Relaxed structures: P-4m2 AlInAs2(001) [zincblende (100)] on Fm-3m CsF(100)

2 cells of AlInAs2(001) on 2 of CsF(100), with [110] along [001]; the film is strained by +1.6% and +1.6% in the plane and −1.8% along its normal. The learned potential PET-MAD placed the film on the substrate, for up to three pairs of terminations. DFT then relaxed up to 6 Å on each side of the interface, with the rest of the substrate held and the rest of the film rigid, and the same atoms of each slab alone.

The interface (8 Al, 16 As, 14 Cs, 14 F and 8 In atoms), relaxed in r2SCAN+rVV10:
60
Lattice="4.2077 4.2077 0 -4.2077 4.2077 0 0 0 56" pbc="T T F"
Cs -0.002 4.209 7.152
Cs 4.205 4.209 7.152
F 2.099 2.104 7.262
F 2.099 6.312 7.262
F -0.001 0.008 10.095
F -0.001 4.216 10.095
Cs -2.097 2.112 10.165
Cs 2.111 2.112 10.165
Cs 0 0 13.154
F -2.104 2.104 13.154
F 2.104 2.104 13.154
Cs 0 4.208 13.154
F 0 0 16.13
Cs -2.104 2.104 16.13
Cs 2.104 2.104 16.13
F 0 4.208 16.13
Cs 0 0 19.105
F -2.104 2.104 19.105
F 2.104 2.104 19.105
Cs 0 4.208 19.105
Cs -2.079 6.294 22.018
Cs -2.089 2.09 22.127
F -4.19 4.198 22.136
F 0.024 4.185 22.135
F -2.029 6.264 24.769
Cs -4.144 4.164 25.174
Cs 0.066 4.162 25.175
F -2.04 2.059 25.669
In -2.03 2.057 27.901
As 2.182 3.816 28.449
As -2.026 4.505 28.45
Al -4.13 4.16 29.853
Al 0.078 4.16 29.853
As 0.068 2.057 31.186
As 0.09 6.264 31.185
In -2.025 2.056 32.753
In -2.025 6.264 32.753
As -2.025 4.16 34.324
As 2.183 4.16 34.324
Al -4.129 4.16 35.648
Al 0.079 4.16 35.648
As 0.079 2.056 36.971
As 0.079 6.264 36.971
In -2.025 2.056 38.542
In -2.025 6.264 38.542
As -2.025 4.16 40.114
As 2.183 4.16 40.114
Al -4.129 4.16 41.437
Al 0.079 4.16 41.437
As 0.079 2.056 42.76
As 0.079 6.264 42.76
In -2.025 2.056 44.332
In -2.025 6.264 44.332
As 2.188 4.145 45.904
As -2.021 4.175 45.902
Al 0.085 4.164 47.249
Al -4.124 4.166 47.25
As -0.282 2.062 48.649
As 0.456 6.268 48.654
In -2.017 6.258 48.84

The strained slab of P-4m2 AlInAs2(001) [zincblende (100)] alone (8 Al, 16 As and 8 In atoms), relaxed in r2SCAN+rVV10:
32
Lattice="4.2077 4.2077 0 -4.2077 4.2077 0 0 0 33.6" pbc="T T F"
In -2.02 2.052 6.418
As 2.189 3.796 6.684
As -2.019 4.514 6.683
Al -4.123 4.157 8.092
Al 0.085 4.157 8.092
As 0.075 2.053 9.437
As 0.093 6.261 9.436
In -2.019 2.052 11.006
In -2.019 6.26 11.006
As -2.019 4.156 12.578
As 2.189 4.156 12.578
Al -4.123 4.156 13.901
Al 0.085 4.156 13.901
As 0.085 2.052 15.224
As 0.085 6.26 15.224
In -2.019 2.052 16.796
In -2.019 6.26 16.796
As -2.019 4.156 18.367
As 2.189 4.156 18.367
Al -4.123 4.156 19.691
Al 0.085 4.156 19.691
As 0.085 2.052 21.014
As 0.085 6.26 21.014
In -2.019 2.052 22.585
In -2.019 6.26 22.585
As 2.194 4.141 24.158
As -2.015 4.17 24.156
Al -4.118 4.162 25.504
Al 0.09 4.16 25.502
As -0.276 2.058 26.903
As 0.461 6.264 26.907
In -2.011 6.254 27.093
